Relaxed surfaces of Sr3SiO (Pnma)

Miller indices refer to the conventional cell with roughly a = 7.1 Å, b = 10.1 Å, c = 7.1 Å. A slab's termination, or an adsorbate's site, needn't be the most stable one. Unless it was free, the lattice is the bulk crystal's, which may come from another functional.

A (203) slab (24 O, 24 Si and 72 Sr atoms), relaxed in r2SCAN+rVV10 with the first 48 atoms held:
120
Lattice="10.0459 0 0 0 25.6001 0 0 0 28.6098" pbc="T T F"
Si 2.511 18.611 11.898
O 0 5.906 11.997
O 5.023 5.906 11.997
Si 7.534 18.801 12.096
Sr 2.511 5.726 12.355
Sr 5.314 16.504 12.436
Sr 9.755 16.504 12.436
Sr 2.511 1.244 12.678
Sr 5.314 3.495 12.75
Sr 9.755 3.495 12.75
Si 2.511 13.655 12.932
O 0 0.982 12.982
O 5.023 0.982 12.982
Si 7.534 13.91 13.031
Sr 0.291 24.07 13.213
Sr 4.732 24.07 13.213
Sr 7.534 0.721 13.285
Sr 0.291 11.061 13.527
Sr 4.732 11.061 13.527
Sr 7.534 21.839 13.609
Si 2.511 8.764 13.868
O 0 21.659 13.966
O 5.023 21.659 13.966
Si 7.534 8.954 14.065
Sr 2.511 21.479 14.324
Sr 5.314 6.657 14.406
Sr 9.755 6.657 14.406
Sr 2.511 16.997 14.648
Sr 5.314 19.248 14.72
Sr 9.755 19.248 14.72
Si 2.511 3.808 14.902
Si 7.534 4.063 15.001
O 0 16.735 14.951
O 5.023 16.735 14.951
Sr 0.291 14.223 15.183
Sr 4.732 14.223 15.183
Sr 7.534 16.474 15.255
Sr 0.291 1.213 15.497
Sr 4.732 1.213 15.497
Sr 7.534 11.992 15.578
Si 2.511 24.517 15.837
O 0 11.812 15.936
O 5.023 11.812 15.936
Si 7.534 24.707 16.035
Sr 2.511 11.632 16.294
Sr 5.314 22.41 16.375
Sr 9.755 22.41 16.375
Sr 2.511 7.15 16.617
Sr 7.534 0.547 7.96
Sr 2.511 0.418 8.199
O 5.084 25.545 8.25
O 9.985 25.545 8.25
Sr 2.511 20.724 8.924
Sr 5.101 23.294 8.908
Sr 9.968 23.294 8.908
Sr 0.09 18.118 9.116
Sr 4.933 18.118 9.116
O 0.017 20.607 9.176
O 5.006 20.607 9.176
Sr 0.382 5.03 9.447
Sr 4.64 5.03 9.447
Sr 7.534 20.595 9.378
Si 2.511 7.554 9.48
Sr 7.534 15.737 9.753
O 5.062 15.802 10.123
O 10.007 15.802 10.123
Si 2.511 2.907 10.22
Si 7.534 3.133 10.205
Sr 2.511 15.786 10.344
Sr 5.198 0.957 10.413
Sr 9.87 0.957 10.413
Sr 2.511 10.688 10.455
Sr 5.07 13.329 10.868
Sr 9.999 13.329 10.868
Si 2.511 23.492 10.867
Si 7.534 23.637 10.964
O 0.016 10.882 11.121
O 5.007 10.882 11.121
Sr 0.231 8.325 11.327
Sr 4.792 8.325 11.327
Sr 7.534 10.747 11.284
Sr 0.244 20.844 11.583
Sr 4.779 20.844 11.583
Sr 7.534 5.894 11.769
Sr 5.181 9.428 16.602
Sr 9.887 9.428 16.602
O 0 6.954 16.888
O 5.023 6.954 16.888
Si 7.534 19.832 17.019
Sr 7.534 6.888 17.094
Si 2.511 19.729 17.055
Sr 0.109 4.476 17.189
Sr 4.914 4.476 17.189
Si 2.511 14.596 17.41
Si 7.534 14.583 17.538
Sr 7.534 2.114 17.641
Sr 0.197 16.67 17.589
Sr 4.826 16.67 17.589
O 0.044 1.983 17.929
O 4.979 1.983 17.929
Sr 2.511 2.138 18.04
Si 7.534 9.839 18.546
Sr 5.256 12.464 18.461
Sr 9.813 12.464 18.461
Sr 2.511 22.745 18.538
Si 2.511 9.64 18.579
Sr 5.171 25.227 18.667
Sr 9.897 25.227 18.667
O 5.036 22.583 18.798
O 10.033 22.583 18.798
Sr 5.062 20.223 19.001
Sr 10.007 20.223 19.001
Si 7.534 4.959 19.421
Sr 7.534 22.924 19.363
Si 2.511 4.886 19.451
Sr 0.162 7.328 19.499
Sr 4.861 7.328 19.499
Si 7.534 0.4 20.442
Sr 5.366 2.969 20.444
Sr 9.703 2.969 20.444

A (150) slab (24 O, 24 Si and 72 Sr atoms), relaxed in r2SCAN+rVV10 with the first 44 atoms held:
120
Lattice="7.1025 0 0 0 36.8899 0 0 0 27.0724" pbc="T T F"
Si 3.522 6.018 11.639
Sr 6.705 6.194 11.59
Sr 3.154 24.545 11.616
Si 7.073 24.721 11.566
Sr 5.516 15.628 11.832
Sr 1.587 33.714 11.933
O 0 13.662 12.086
O 3.551 32.107 12.086
Sr 5.516 30.5 12.239
Sr 1.587 11.695 12.341
Si 3.581 21.305 12.533
Si 0.029 2.603 12.606
Sr 3.949 2.778 12.556
Sr 0.397 21.129 12.583
Sr 5.138 12.213 12.798
Sr 1.964 30.298 12.9
O 3.551 10.246 13.053
O 0 28.691 13.053
Sr 5.138 27.084 13.206
Sr 1.964 8.28 13.307
Sr 3.154 17.714 13.549
Si 7.073 17.89 13.5
Sr 6.705 36.253 13.523
Si 3.522 36.077 13.573
Sr 5.516 8.798 13.765
Sr 1.587 26.883 13.867
O 0 6.831 14.019
O 3.551 25.276 14.019
Sr 5.516 23.669 14.172
Sr 1.587 4.864 14.274
Sr 0.397 14.299 14.516
Si 3.581 14.474 14.466
Si 0.029 32.662 14.539
Sr 3.949 32.838 14.49
Sr 5.138 5.382 14.732
Sr 1.964 23.467 14.833
O 3.551 3.415 14.986
O 0 21.86 14.986
Sr 5.138 20.253 15.139
Sr 1.964 1.449 15.241
Si 7.073 11.059 15.433
Sr 3.154 10.883 15.483
Si 3.522 29.246 15.506
Sr 6.705 29.422 15.456
Sr 3.296 0.82 7.725
Sr 2.381 10.67 8.008
Sr 5.993 29.281 7.992
Si 0.102 1.314 8.19
Sr 5.611 7.508 8.405
Sr 1.951 25.951 8.45
O 0.012 27.313 8.441
O 3.593 8.763 8.467
Sr 0.16 34.741 8.624
Sr 3.76 15.872 8.659
Sr 1.968 7.132 9.148
Sr 5.423 25.753 9.086
Sr 5.376 3.745 9.228
Si 7.012 16.361 9.169
Si 3.408 34.915 9.173
O 7.045 5.61 9.277
O 3.493 24.041 9.279
Sr 1.738 22.26 9.364
Sr 6.745 13.117 9.569
Sr 3.151 31.6 9.55
Sr 1.628 3.634 9.856
Si 3.522 12.899 9.935
Si 0.004 31.531 9.863
O 3.584 2.07 10.046
Sr 5.324 22.342 9.978
O 0.036 20.676 10.239
Sr 1.634 18.655 10.337
Sr 5.386 0.359 10.488
Si 3.748 28.096 10.499
Si 0.203 9.447 10.562
Sr 4.102 9.68 10.659
Sr 5.346 18.856 10.684
Sr 0.534 28.134 10.662
Sr 1.826 0.26 10.89
O 3.532 17.093 10.986
O 7.048 35.481 11.186
Sr 5.187 33.85 11.409
Sr 1.896 15.197 11.477
Sr 5.447 1.881 15.595
Sr 1.636 20.117 15.664
O 3.497 18.486 15.886
O 7.083 36.874 16.086
Sr 5.378 16.818 16.182
Sr 0.551 7.398 16.413
Sr 4.085 25.833 16.41
Sr 1.794 35.111 16.389
Si 3.754 7.63 16.51
Sr 1.835 16.718 16.584
Si 0.197 25.871 16.573
Sr 5.185 35.312 16.735
O 3.587 33.29 16.834
O 0.033 15.007 17.026
Si 7.073 4.178 17.138
Sr 1.773 31.625 17.094
Sr 5.179 13.443 17.217
Si 3.555 22.436 17.209
Sr 3.194 3.96 17.504
Sr 6.702 22.367 17.522
Sr 5.289 31.707 17.708
O 3.494 11.467 17.796
Sr 1.825 13.332 17.844
O 7.045 29.926 17.794
Si 3.46 0.716 17.904
Sr 5.52 9.945 17.924
Si 6.959 19.052 17.9
Sr 1.872 28.214 17.986
Sr 0.209 1.205 18.413
Sr 3.711 19.226 18.448
O 0.042 8.314 18.605
O 3.563 26.654 18.631
Sr 5.502 28.016 18.623
Sr 2.06 9.57 18.667
Si 3.653 15.763 18.882
Sr 5.933 6.407 19.064
Sr 2.442 24.686 19.08
Sr 6.847 16.257 19.348

A (312) slab (24 O, 24 Si and 72 Sr atoms), relaxed in r2SCAN+rVV10 with the first 44 atoms held:
120
Lattice="14.2044 0 0 -3.546 18.4534 0 0 0 27.7745" pbc="T T F"
Sr -1.565 15.648 11.671
O 0.005 13.668 11.955
O 7.108 13.668 11.955
Sr 1.576 11.689 12.238
Si 7.023 2.792 12.345
Sr 3.571 3.112 12.332
Sr 11.049 2.75 12.432
Si 0.054 2.714 12.563
Sr 5.108 12.242 12.614
Sr 8.676 11.835 12.749
Sr -1.945 12.213 12.694
O 3.555 10.251 12.921
O 10.657 10.251 12.921
Sr 9.055 8.289 13.148
Sr -1.566 8.667 13.093
Sr 2.002 8.261 13.228
Si 7.056 17.788 13.279
Sr 10.266 17.753 13.41
Sr 3.539 17.391 13.51
Si 0.088 17.711 13.497
Sr 5.535 8.814 13.604
O 0.003 6.834 13.887
O 7.105 6.834 13.887
Sr 8.675 4.855 14.171
Si 10.576 14.411 14.277
Sr 7.124 14.731 14.264
Sr 0.398 14.369 14.364
Sr 12.208 5.407 14.547
Si 3.608 14.334 14.496
Sr 5.154 5.379 14.626
Sr 1.571 5.001 14.682
O 3.552 3.417 14.853
O 10.655 3.417 14.853
Sr 5.534 1.833 15.025
Sr 1.95 1.455 15.08
Sr 9.101 1.427 15.16
Si -0.049 10.954 15.211
Sr 3.161 10.919 15.342
Sr 10.639 10.556 15.442
Si 7.187 10.877 15.43
Sr 12.634 1.979 15.536
O 0 0 15.82
O 7.102 0 15.82
Sr -1.976 16.474 16.103
Sr 3.154 0.731 7.579
Sr 2.402 10.833 7.883
Si 0.143 1.198 8.058
O 3.459 8.824 8.322
Sr 5.3 7.349 8.395
Sr 11.014 16.336 8.535
Sr 12.401 3.518 8.881
Sr 12.518 7.176 8.874
Sr 1.743 7.316 8.974
Sr 8.739 7.285 8.982
Si -0.128 16.525 9.086
O -0.093 5.473 9.165
O 7.061 5.615 9.193
Sr 1.657 3.675 9.268
Sr 5.349 3.756 9.378
Sr -0.537 13.118 9.45
Sr 7.173 12.413 9.547
Sr 8.933 3.935 9.845
Si 3.772 12.804 9.837
O 3.582 2.086 9.909
Si 10.551 13.188 9.928
O 10.619 2.168 10.106
Sr 12.392 0.343 10.305
Si -0.062 9.608 10.318
Sr 10.7 10.169 10.313
Sr 4.07 9.668 10.544
Sr 5.21 0.196 10.711
Si 7.25 9.423 10.716
Sr 1.691 0.489 10.779
Sr 8.794 0.514 10.809
Sr 1.97 15.179 10.989
O 10.592 17.118 11.007
Sr 5.371 15.374 11.103
O 3.638 17.123 11.122
Si 3.528 6.112 11.256
Si 10.702 6.148 11.402
Sr 6.667 6.164 11.55
Sr 9.051 15.207 11.535
Sr -0.095 5.686 11.607
Si 3.457 7.656 16.046
Sr 0.184 7.921 16.162
Sr 1.603 16.915 16.242
Sr 7.609 7.29 16.347
Si 10.818 7.564 16.46
O 7.015 14.934 16.642
Sr 5.285 16.684 16.67
Sr 8.724 16.854 16.703
Si 7.105 4.029 16.841
O 0.062 14.995 16.758
Sr 5.409 13.085 16.965
Sr -1.698 13.206 16.972
Sr 8.966 13.377 17.057
Si -0.016 4.215 17.27
Sr 10.265 3.917 17.374
Sr 1.82 13.341 17.479
Sr 3.689 3.566 17.657
O 3.562 11.507 17.665
Si 10.505 0.733 17.781
Sr 5.244 9.555 17.782
Si 3.566 0.407 17.856
O 10.626 11.541 17.878
Sr 7.082 1.173 18.163
Sr 0.314 0.693 18.343
Sr -1.598 10.015 18.343
Sr 8.887 9.642 18.429
O 7.011 8.17 18.496
O 0.139 8.204 18.604
Sr 2.119 6.41 18.729
Si 10.749 15.537 18.669
Sr 12.721 6.468 18.834
Sr 1.78 10.158 18.831
Sr 6.097 5.968 19.2
Sr -0.395 15.804 19.245
O 3.973 5.238 19.253
Si -0.149 12.459 19.698
Sr 11.031 12.848 20.131

A (051) slab (24 O, 24 Si and 72 Sr atoms), relaxed in r2SCAN+rVV10 with the first 46 atoms held:
120
Lattice="7.0991 0 0 0 36.9062 0 0 0 26.8972" pbc="T T F"
Sr 1.962 9.65 11.464
Sr 1.588 28.103 11.464
Sr 5.511 10.013 11.567
Sr 5.137 28.466 11.567
O 3.55 11.619 11.719
O 0 30.072 11.719
Sr 1.588 13.225 11.871
Sr 1.962 31.678 11.871
Sr 5.137 13.588 11.974
Sr 5.511 32.041 11.974
Si 0.134 4.072 12.194
Si 3.416 22.525 12.194
Sr 3.501 4.483 12.31
Sr 0.049 22.936 12.31
O 0 15.036 12.686
O 3.55 33.489 12.686
Sr 7.05 7.136 13.061
Sr 3.598 25.589 13.061
Si 3.683 7.546 13.177
Si 6.965 25.999 13.177
Sr 1.962 16.484 13.397
Sr 1.588 34.937 13.397
Sr 5.511 16.847 13.5
Sr 5.137 35.3 13.5
O 0 0 13.652
O 3.55 18.453 13.652
Sr 1.962 1.606 13.805
Sr 1.588 20.059 13.805
Sr 5.511 1.969 13.907
Sr 5.137 20.422 13.907
Si 0.134 10.907 14.128
Si 3.416 29.36 14.128
Sr 3.501 11.317 14.244
Sr 0.049 29.771 14.244
O 3.55 3.417 14.619
O 0 21.87 14.619
Sr 7.05 13.97 14.994
Sr 3.598 32.423 14.994
Si 3.683 14.381 15.11
Si 6.965 32.834 15.11
Sr 1.588 4.865 15.331
Sr 1.962 23.318 15.331
Sr 5.137 5.228 15.433
Sr 5.511 23.681 15.433
O 0 6.834 15.586
O 3.55 25.287 15.586
Sr 6.011 14.572 7.564
Sr 4.638 33.025 7.564
O 7.089 16.555 8.021
Sr 2.026 17.719 8.016
O 3.559 35.008 8.021
Sr 1.523 36.172 8.016
Sr 5.467 18.237 8.345
Sr 5.182 36.69 8.345
Sr 7.029 9.507 8.365
Sr 3.62 27.96 8.365
Si 3.566 8.921 8.794
Si 7.083 27.374 8.794
O 0.035 1.245 8.935
O 3.515 19.698 8.935
Sr 3.439 12.016 9.137
Sr 0.111 30.469 9.137
Sr 1.901 2.829 9.509
Si 6.94 12.369 9.519
Sr 1.648 21.282 9.509
Si 3.709 30.822 9.519
Sr 5.457 3.087 9.658
Sr 5.191 21.54 9.658
Sr 1.815 6.497 9.844
Sr 1.734 24.951 9.844
O 3.581 4.686 9.911
O 7.068 23.139 9.911
Sr 5.189 6.682 10.097
Si 3.647 15.741 10.114
Sr 5.46 25.135 10.097
Si 7.002 34.194 10.114
Sr 0.165 15.968 10.376
Sr 3.385 34.421 10.376
O 0.035 8.169 10.64
O 3.514 26.622 10.64
Sr 0.029 0.294 11.162
Si 3.651 0.71 11.163
Sr 3.52 18.747 11.162
Si 6.997 19.163 11.163
Sr 1.84 8.498 15.872
Sr 5.428 8.71 15.912
Si 0.139 17.803 15.902
Sr 1.71 26.951 15.872
Sr 5.221 27.163 15.912
Si 3.411 36.256 15.902
Sr 3.526 18.224 16.109
Sr 0.024 36.677 16.109
O 3.585 10.347 16.706
O 7.064 28.8 16.706
Si 6.977 2.782 16.922
Si 3.672 21.235 16.922
Sr 3.581 2.487 17.11
Sr 7.068 20.94 17.11
Sr 1.672 11.857 17.278
Sr 1.878 30.31 17.278
Sr 5.398 11.965 17.424
O 0.035 13.834 17.402
Sr 5.251 30.419 17.424
O 3.515 32.287 17.402
Sr 1.843 15.594 17.624
Sr 1.706 34.047 17.624
Si 3.404 6.217 17.653
Sr 5.473 15.751 17.678
Si 0.146 24.67 17.653
Sr 5.176 34.204 17.678
Sr 0.028 6.279 18.225
Sr 3.521 24.732 18.225
O 3.602 17.118 18.287
O 7.047 35.571 18.287
Si 0.02 9.521 18.538
Si 3.529 27.974 18.538
Sr 3.541 8.99 18.976
Sr 0.009 27.443 18.976
Sr 0.079 0.683 19.333
Sr 3.471 19.137 19.333

A (140) slab (20 O, 20 Si and 60 Sr atoms), relaxed in r2SCAN+rVV10 with the first 40 atoms held:
100
Lattice="7.1025 0 0 0 30.1212 0 0 0 26.8152" pbc="T T F"
Sr 5.138 18.678 11.252
Sr 1.587 3.265 11.376
O 3.551 1.671 11.632
Sr 3.949 9.247 11.616
O 3.551 16.732 11.632
Sr 3.154 24.216 11.648
Si 7.073 24.388 11.587
Si 0.029 9.075 11.676
Sr 5.516 0.077 11.887
Sr 1.964 14.785 12.012
Sr 5.516 15.332 12.435
Sr 1.964 30.04 12.56
Sr 6.705 5.901 12.799
O 0 13.385 12.816
Sr 0.397 20.87 12.832
Si 3.581 21.042 12.771
O 0 28.446 12.816
Si 3.522 5.729 12.86
Sr 5.138 26.852 13.071
Sr 1.587 11.439 13.196
Sr 5.138 11.985 13.619
Sr 1.587 26.693 13.744
Si 0.029 2.383 14.044
Sr 3.949 2.555 13.983
O 3.551 10.039 14
Sr 3.154 17.523 14.016
Si 7.073 17.695 13.955
O 3.551 25.1 14
Sr 5.516 23.506 14.255
Sr 1.964 8.093 14.38
Sr 5.516 8.639 14.803
Sr 1.964 23.347 14.928
Si 3.581 14.349 15.139
O 0 6.693 15.183
Sr 0.397 14.177 15.2
O 0 21.753 15.183
Si 3.522 29.157 15.228
Sr 6.705 29.33 15.167
Sr 5.138 20.159 15.439
Sr 1.587 4.746 15.564
Sr 6.011 28.679 7.708
Sr 1.166 13.492 7.756
Sr 0.21 3.682 8.062
Sr 6.884 18.7 8.062
Sr 5.03 10.38 8.347
O 7.056 11.618 8.333
O 0.01 26.75 8.298
Sr 1.955 25.388 8.441
Si 3.372 4.219 8.494
Si 3.644 19.236 8.519
Sr 1.575 10.027 9.116
Sr 5.411 25.268 9.095
Sr 3.194 0.94 9.156
Sr 3.907 16.031 9.15
O 3.604 8.532 9.342
O 3.508 23.613 9.339
Sr 5.257 6.688 9.397
Si 0.043 0.881 9.471
Si 0.028 15.837 9.539
Sr 1.903 21.639 9.515
Sr 5.273 21.808 9.912
Sr 1.905 6.576 10.063
O 7.029 5.022 10.348
O 0.016 20.097 10.318
Si 3.752 27.708 10.297
Si 3.346 12.43 10.382
Sr 6.552 12.669 10.465
Sr 0.533 27.724 10.47
Sr 5.149 3.431 10.842
Sr 1.668 18.249 10.914
Sr 5.219 5.175 15.901
Sr 1.597 19.993 15.974
Sr 4.084 25.821 16.345
Sr 3.001 10.755 16.35
Si 6.897 10.995 16.433
O 3.568 3.328 16.497
O 3.478 18.402 16.468
Si 0.2 25.837 16.518
Sr 5.456 16.849 16.753
Sr 1.722 1.616 16.903
Sr 5.454 1.785 17.3
Si 3.579 7.588 17.276
Si 3.594 22.544 17.344
Sr 1.706 16.737 17.418
O 0.052 14.892 17.473
O 7.059 29.933 17.476
Sr 0.356 7.394 17.665
Sr 5.126 13.398 17.699
Sr 6.745 22.485 17.659
Sr 1.859 28.278 17.72
Si 0.092 4.188 18.296
Si 6.924 19.205 18.321
Sr 5.506 28.158 18.374
O 3.504 11.806 18.482
Sr 1.479 13.045 18.469
O 3.562 26.795 18.517
Sr 3.333 4.724 18.753
Sr 3.761 19.742 18.753
Sr 4.717 9.932 19.059
Sr 2.459 24.867 19.108

A (212) slab (20 O, 20 Si and 60 Sr atoms), relaxed in r2SCAN+rVV10 with the first 38 atoms held:
100
Lattice="10.0421 0 0 -5.0234 20.7097 0 0 0 27.8369" pbc="T T F"
Sr 0.264 20.383 11.61
O 0 9.746 11.682
O 5.021 9.746 11.682
Sr 4.754 19.819 11.753
Sr 7.53 10.092 11.869
Sr 5.337 7.25 12.051
Si -2.627 17.647 12.219
Si 2.436 17.636 12.178
Sr 2.512 5.091 12.571
Sr -0.247 7.386 12.596
Sr 4.754 15.51 12.83
O 0 4.873 12.899
O 5.021 4.873 12.899
Sr 0.264 14.946 12.969
Sr 0.247 2.36 13.202
Sr 7.53 4.656 13.227
Si -2.396 12.809 13.58
Si 2.583 12.819 13.62
Sr 4.705 2.496 13.747
Sr -2.512 20.363 13.93
Sr 0.264 10.636 14.046
O 0 0 14.117
O 5.021 0 14.117
Sr 4.754 10.073 14.189
Sr 7.53 0.346 14.304
Sr 0.313 18.213 14.487
Si 2.436 7.89 14.614
Si 7.415 7.9 14.654
Sr -2.512 16.054 15.007
Sr 4.772 18.35 15.032
Sr 4.754 5.764 15.266
O -0.002 15.837 15.335
O 5.019 15.837 15.335
Sr 0.264 5.2 15.404
Sr 5.265 13.324 15.638
Sr 2.507 15.619 15.663
Si 7.646 3.063 16.016
Si 2.583 3.073 16.056
Sr 7.736 3.951 7.803
Sr 4.923 6.129 7.873
Sr 5.15 13.302 8.012
O 5.074 3.764 8.117
O -0.044 3.514 8.29
Sr 2.322 3.802 8.251
Sr 5.125 1.287 8.357
Sr -0.154 1.284 9.021
Sr 2.484 19.306 8.973
Sr -0.258 8.954 9.112
Si 2.726 11.597 9.088
Sr 5.178 9.5 9.177
Si -2.586 11.633 9.175
O 0.026 19.601 9.322
O 4.987 19.48 9.374
Sr -2.499 19.68 9.48
Sr 5.166 17.017 9.635
Si 2.572 6.627 9.841
Si 7.404 6.676 9.755
Sr 2.438 14.629 10.102
Sr -0.123 17.125 10.179
Sr -0.215 4.738 10.35
O 4.995 14.663 10.362
Sr 5.253 4.003 10.562
O 0.025 14.735 10.612
Sr 0.122 12.173 10.666
Sr -2.467 14.441 10.683
Si 2.604 1.808 11.002
Si 7.594 1.845 11.168
Sr 4.848 12.263 11.379
Sr 2.489 9.455 11.491
Sr -0.122 13.427 16.038
Sr 0.242 0.907 16.419
Sr -2.498 10.81 16.387
O 0.037 10.984 16.483
O 5.041 10.929 16.582
Sr 4.804 0.133 16.667
Sr 2.556 11.078 16.667
Sr 0.093 8.517 16.886
Si -2.707 18.869 17.049
Si 2.451 18.924 17.061
O 5.006 6.048 17.616
Sr 7.518 6.271 17.56
Sr 4.997 8.559 17.625
O 0.029 6.016 17.897
Si -2.498 13.878 17.88
Sr 5.23 15.918 17.9
Sr -0.247 16.537 17.888
Sr 5.104 3.609 17.978
Sr 2.564 6.186 18.059
Si 2.556 13.854 18.086
Sr -0.079 3.601 18.59
O 4.989 1.356 18.732
Sr 7.341 0.946 18.778
O 0.003 1.048 18.855
Sr 5.198 11.802 19.018
Sr 4.941 19.388 19.008
Sr 2.671 1.061 19.092
Si 7.701 9.193 19.074
Sr -0.067 11.59 19.06
Si 2.294 9.167 19.176
Sr -0.109 7.494 20.261

A (102) slab (16 O, 16 Si and 48 Sr atoms), relaxed in r2SCAN+rVV10 with the first 34 atoms held:
80
Lattice="10.0459 0 0 0 15.8757 0 0 0 28.5149" pbc="T T F"
Sr 0.291 11.654 12.132
Sr 4.732 11.654 12.132
Sr 5.314 4.05 12.3
Sr 9.755 4.05 12.3
Sr 2.511 1.807 12.508
O 0 1.586 12.841
O 5.023 1.586 12.841
Si 2.511 9.417 12.755
Si 7.534 9.63 12.928
Sr 7.534 1.364 13.175
Sr 0.291 14.997 13.383
Sr 4.732 14.997 13.383
Sr 5.314 7.394 13.55
Sr 9.755 7.394 13.55
Sr 7.534 12.832 14.052
Si 2.511 4.627 14.396
O 0 12.698 14.429
O 5.023 12.698 14.429
Si 7.534 4.893 14.463
Sr 2.511 12.564 14.807
Sr 0.291 2.127 15.308
Sr 4.732 2.127 15.308
Sr 5.314 10.399 15.476
Sr 9.755 10.399 15.476
Sr 2.511 8.156 15.684
Si 2.511 15.766 15.931
O 0 7.935 16.017
O 5.023 7.935 16.017
Si 7.534 0.103 16.104
Sr 7.534 7.713 16.351
Sr 0.291 5.47 16.559
Sr 4.732 5.47 16.559
Sr 5.314 13.743 16.726
Sr 9.755 13.743 16.726
Sr 7.534 0.512 7.927
Sr 2.511 0.463 8.161
O 5.072 15.85 8.26
O 9.997 15.85 8.26
Si 2.511 7.649 8.522
Sr 0.354 5.129 8.785
Sr 4.669 5.129 8.785
Sr 2.511 10.931 9.205
Sr 5.052 13.694 9.228
Sr 10.017 13.694 9.228
Si 7.534 3.359 9.803
O 0.016 11.159 9.777
O 5.007 11.159 9.777
Si 2.511 3.179 9.863
Sr 7.534 11.125 10.013
Sr 0.215 8.659 10.239
Sr 4.808 8.659 10.239
Sr 5.188 1.223 10.298
Sr 9.88 1.223 10.298
Sr 7.534 6.29 11.002
Si 2.511 14.244 11.136
O 5.078 6.348 11.226
O 9.99 6.348 11.226
Si 7.534 14.309 11.195
Sr 2.511 6.178 11.518
Sr 7.534 3.333 17.315
O 0.05 3.137 17.621
O 4.973 3.137 17.621
Si 2.511 11.142 17.74
Si 7.534 11.255 17.673
Sr 2.511 3.164 17.826
Sr 5.259 0.873 18.59
Sr 9.81 0.873 18.59
Sr 0.205 8.226 18.638
Sr 4.818 8.226 18.638
Si 2.511 6.09 18.868
Si 7.534 6.241 18.894
Sr 2.511 14.343 18.859
O 5.042 14.187 19.117
O 10.026 14.187 19.117
Sr 5.061 11.875 19.599
Sr 10.008 11.875 19.599
Sr 7.534 14.554 19.735
Sr 5.374 4.354 20.044
Sr 9.695 4.354 20.044
Si 7.534 1.857 20.338
